Relaxed surfaces of TaSe3 (P21/m)

Miller indices refer to the conventional cell with roughly a = 10.1 Å, b = 3.5 Å, c = 10.8 Å, beta = 108.2°. A slab's termination, or an adsorbate's site, needn't be the most stable one. Unless it was free, the lattice is the bulk crystal's, which may come from another functional.

A (10-1) slab (24 Se and 8 Ta atoms), relaxed in r2SCAN+D4:
32
Lattice="3.5165 0 0 0 12.2091 0 0 0 30.0475" pbc="T T F"
Se 0.879 1.469 7.446
Se 0.879 4.029 7.882
Se 0.879 6.578 8.6
Ta 2.637 2.451 9.1
Se 2.637 11.943 9.519
Se 0.879 9.262 9.622
Ta 2.637 7.436 10.371
Se 2.637 4.64 10.766
Se 0.879 1.972 11.035
Ta 0.879 11.387 11.441
Se 2.637 9.564 12.215
Se 0.879 6.868 12.278
Ta 0.879 4.164 12.698
Se 2.637 0.049 13.204
Se 2.637 2.602 13.925
Se 2.637 5.136 14.363
Se 0.879 8.112 15.684
Se 0.879 10.645 16.123
Se 0.879 0.99 16.843
Ta 2.637 9.084 17.349
Se 0.879 3.684 17.832
Se 2.637 6.38 17.769
Ta 2.637 1.861 18.607
Se 2.637 11.276 19.013
Se 0.879 8.608 19.282
Ta 0.879 5.811 19.676
Se 2.637 3.986 20.425
Se 0.879 1.305 20.528
Ta 0.879 10.797 20.948
Se 2.637 6.67 21.448
Se 2.637 9.219 22.165
Se 2.637 11.779 22.602

A (10-2) slab (36 Se and 12 Ta atoms), relaxed in r2SCAN+D4:
48
Lattice="3.5165 0 0 0 19.6085 0 0 0 32.9702" pbc="T T F"
Se 0.879 0.948 7.508
Se 2.637 18.127 8.746
Se 0.879 3.132 8.935
Ta 2.637 1.199 9.406
Se 2.637 15.114 9.753
Ta 0.879 16.904 10.309
Se 0.879 5.186 10.617
Se 0.879 19.604 11.002
Se 2.637 2.536 11.821
Se 2.637 16.952 12.261
Ta 2.637 5.253 12.585
Se 0.879 12.168 12.562
Se 0.879 7.224 12.657
Ta 0.879 1.316 13.402
Se 2.637 9.706 13.705
Se 2.637 18.993 13.902
Se 0.879 14.262 14.046
Se 0.879 3.96 14.094
Ta 2.637 12.333 14.487
Se 2.637 6.413 15.145
Ta 0.879 8.391 15.211
Se 2.637 1.554 15.306
Se 0.879 16.27 15.794
Se 0.879 11.088 16.04
Se 2.637 13.621 16.93
Se 2.637 8.44 17.177
Se 0.879 3.547 17.664
Ta 2.637 16.318 17.76
Se 0.879 18.296 17.825
Ta 0.879 12.376 18.483
Se 2.637 1.141 18.876
Se 2.637 10.448 18.924
Se 0.879 5.716 19.068
Se 0.879 15.003 19.265
Ta 2.637 3.785 19.568
Se 2.637 17.485 20.314
Se 2.637 12.541 20.408
Ta 0.879 19.457 20.386
Se 0.879 7.757 20.709
Se 0.879 2.565 21.149
Se 2.637 5.106 21.968
Se 2.637 19.523 22.353
Ta 2.637 7.805 22.661
Se 0.879 9.596 23.217
Ta 0.879 3.902 23.564
Se 2.637 1.969 24.035
Se 0.879 6.582 24.224
Se 2.637 4.153 25.462

A (20-1) slab (36 Se and 12 Ta atoms), relaxed in r2SCAN+D4:
48
Lattice="3.5165 0 0 0 20.5557 0 0 0 31.8421" pbc="T T F"
Se 0.879 6.643 7.508
Se 0.879 4.055 7.946
Se 0.879 9.741 7.872
Se 0.879 1.528 8.648
Ta 2.637 8.114 8.795
Ta 2.637 3.121 9.716
Se 2.637 5.794 10.335
Se 0.879 8.453 10.75
Se 2.637 0.84 11.247
Se 0.879 3.493 11.685
Ta 0.879 6.185 12.29
Se 0.879 19.018 12.424
Se 0.879 16.167 12.535
Se 0.879 13.558 12.854
Ta 0.879 1.133 13.226
Se 2.637 7.765 13.384
Se 0.879 11.022 13.441
Ta 2.637 17.646 13.838
Se 2.637 5.281 14.054
Se 2.637 2.657 14.468
Ta 2.637 12.569 14.582
Se 2.637 20.339 14.678
Se 2.637 15.232 15.288
Se 0.879 17.873 15.812
Se 2.637 10.237 16.03
Se 0.879 12.878 16.554
Se 0.879 7.771 17.164
Ta 0.879 15.54 17.26
Se 0.879 4.897 17.374
Se 0.879 2.273 17.788
Ta 0.879 10.464 18.004
Se 2.637 17.087 18.402
Se 0.879 20.344 18.458
Ta 2.637 6.42 18.616
Se 2.637 14.551 18.988
Se 2.637 11.942 19.307
Se 2.637 9.092 19.418
Ta 2.637 1.369 19.552
Se 2.637 4.061 20.157
Se 0.879 6.713 20.595
Se 2.637 19.657 21.093
Se 0.879 1.76 21.507
Ta 0.879 4.433 22.126
Ta 0.879 19.995 23.048
Se 2.637 6.026 23.194
Se 2.637 3.499 23.896
Se 2.637 18.368 23.97
Se 2.637 0.911 24.335

A (001) slab (24 Se and 8 Ta atoms), relaxed in r2SCAN+D4:
32
Lattice="3.5165 0 0 0 9.9525 0 0 0 33.4033" pbc="T T F"
Se 0.879 7.315 7.322
Se 0.879 0.47 7.99
Se 2.637 3.216 8.173
Ta 2.637 8.572 8.713
Ta 0.879 2.428 9.927
Se 0.879 7.615 10.417
Se 2.637 4.325 10.49
Se 2.637 0.586 10.69
Se 0.879 2.361 12.691
Se 0.879 8.541 12.872
Se 2.637 5.238 13.023
Ta 2.637 0.504 13.428
Ta 0.879 4.306 14.754
Se 0.879 9.691 15.186
Se 2.637 2.425 15.379
Se 2.637 5.963 15.832
Se 0.879 3.989 17.572
Se 0.879 7.527 18.024
Se 2.637 0.261 18.217
Ta 2.637 5.647 18.649
Ta 0.879 9.449 19.976
Se 0.879 4.715 20.381
Se 2.637 1.412 20.531
Se 2.637 7.592 20.712
Se 0.879 9.367 22.714
Se 0.879 5.627 22.913
Se 2.637 2.338 22.987
Ta 2.637 7.525 23.476
Ta 0.879 1.38 24.69
Se 0.879 6.737 25.23
Se 2.637 9.483 25.413
Se 2.637 2.638 26.081
